Relaxed crystal structures

Mg3NiAs2 (P-3m1), relaxed in r2SCAN:
{"group": "P-3m1", "cell": {"a": 4.364, "c": 6.396}, "sites": [["Mg", "1a", 0, 0, 0], ["Mg", "2d", "1/3", "2/3", 0.6475], ["As", "2d", "1/3", "2/3", 0.2267], ["Ni", "1b", 0, 0, 0.5]]}

Mg3NiAs2 (R3m), no spin, relaxed in r2SCAN:
{"group": "R3m", "cell": {"a": 4.134, "c": 22.567}, "sites": [["As", "3a", 0, 0, 0], ["As", "3a", 0, 0, 0.5115], ["Mg", "3a", 0, 0, 0.1237], ["Mg", "3a", 0, 0, 0.2564], ["Mg", "3a", 0, 0, 0.3806], ["Ni", "3a", 0, 0, 0.8479]]}

AlGe2As3 (R3m), relaxed in r2SCAN:
{"group": "R3m", "cell": {"a": 3.96, "c": 30.238}, "sites": [["Ge", "3a", 0, 0, 0], ["As", "3a", 0, 0, 0.7041], ["Al", "3a", 0, 0, 0.7845], ["As", "3a", 0, 0, 0.4793], ["Ge", "3a", 0, 0, 0.5605], ["As", "3a", 0, 0, 0.2611]]}

AlGeSiAs3 (R3m), no spin, relaxed in r2SCAN:
{"group": "R3m", "cell": {"a": 3.915, "c": 30.34}, "sites": [["Ge", "3a", 0, 0, 0], ["As", "3a", 0, 0, 0.7045], ["Al", "3a", 0, 0, 0.7843], ["As", "3a", 0, 0, 0.4803], ["Si", "3a", 0, 0, 0.5584], ["As", "3a", 0, 0, 0.2571]]}

Al2SnAs2Se (R3m), relaxed in r2SCAN:
{"group": "R3m", "cell": {"a": 4.06, "c": 31.072}, "sites": [["Sn", "3a", 0, 0, 0], ["Se", "3a", 0, 0, 0.7179], ["Al", "3a", 0, 0, 0.796], ["As", "3a", 0, 0, 0.4872], ["Al", "3a", 0, 0, 0.5671], ["As", "3a", 0, 0, 0.2619]]}

Ga2SnAs2Se (R3m), relaxed in r2SCAN:
{"group": "R3m", "cell": {"a": 4.055, "c": 31.062}, "sites": [["Sn", "3a", 0, 0, 0], ["Se", "3a", 0, 0, 0.7174], ["Ga", "3a", 0, 0, 0.797], ["As", "3a", 0, 0, 0.4881], ["Ga", "3a", 0, 0, 0.5682], ["As", "3a", 0, 0, 0.2634]]}

Al2GeAs2Te (R3m), relaxed in r2SCAN:
{"group": "R3m", "cell": {"a": 4.056, "c": 30.995}, "sites": [["Ge", "3a", 0, 0, 0], ["Te", "3a", 0, 0, 0.7165], ["Al", "3a", 0, 0, 0.8026], ["As", "3a", 0, 0, 0.4936], ["Al", "3a", 0, 0, 0.5743], ["As", "3a", 0, 0, 0.2686]]}

Al2SnAs2Te (R3m), no spin, relaxed in r2SCAN:
{"group": "R3m", "cell": {"a": 4.108, "c": 32.301}, "sites": [["Sn", "3a", 0, 0, 0], ["Te", "3a", 0, 0, 0.7223], ["Al", "3a", 0, 0, 0.8048], ["As", "3a", 0, 0, 0.4941], ["Al", "3a", 0, 0, 0.5715], ["As", "3a", 0, 0, 0.2642]]}

Al2PbAs2S (R3m), relaxed in r2SCAN:
{"group": "R3m", "cell": {"a": 4.054, "c": 30.783}, "sites": [["Pb", "3a", 0, 0, 0], ["S", "3a", 0, 0, 0.717], ["Al", "3a", 0, 0, 0.7908], ["As", "3a", 0, 0, 0.4828], ["Al", "3a", 0, 0, 0.563], ["As", "3a", 0, 0, 0.2582]]}

Al2PbAs2S (P63mc), relaxed in r2SCAN:
{"group": "P6_3mc", "cell": {"a": 4.051, "c": 20.531}, "sites": [["Pb", "2b", "1/3", "2/3", 0], ["S", "2b", "1/3", "2/3", 0.5754], ["Al", "2b", "1/3", "2/3", 0.686], ["As", "2b", "1/3", "2/3", 0.2241], ["Al", "2b", "1/3", "2/3", 0.3443], ["As", "2a", 0, 0, 0.387]]}

Al2PbAs2Se (R3m), relaxed in r2SCAN:
{"group": "R3m", "cell": {"a": 4.077, "c": 31.538}, "sites": [["Pb", "3a", 0, 0, 0], ["Se", "3a", 0, 0, 0.7197], ["Al", "3a", 0, 0, 0.7961], ["As", "3a", 0, 0, 0.487], ["Al", "3a", 0, 0, 0.5655], ["As", "3a", 0, 0, 0.2595]]}
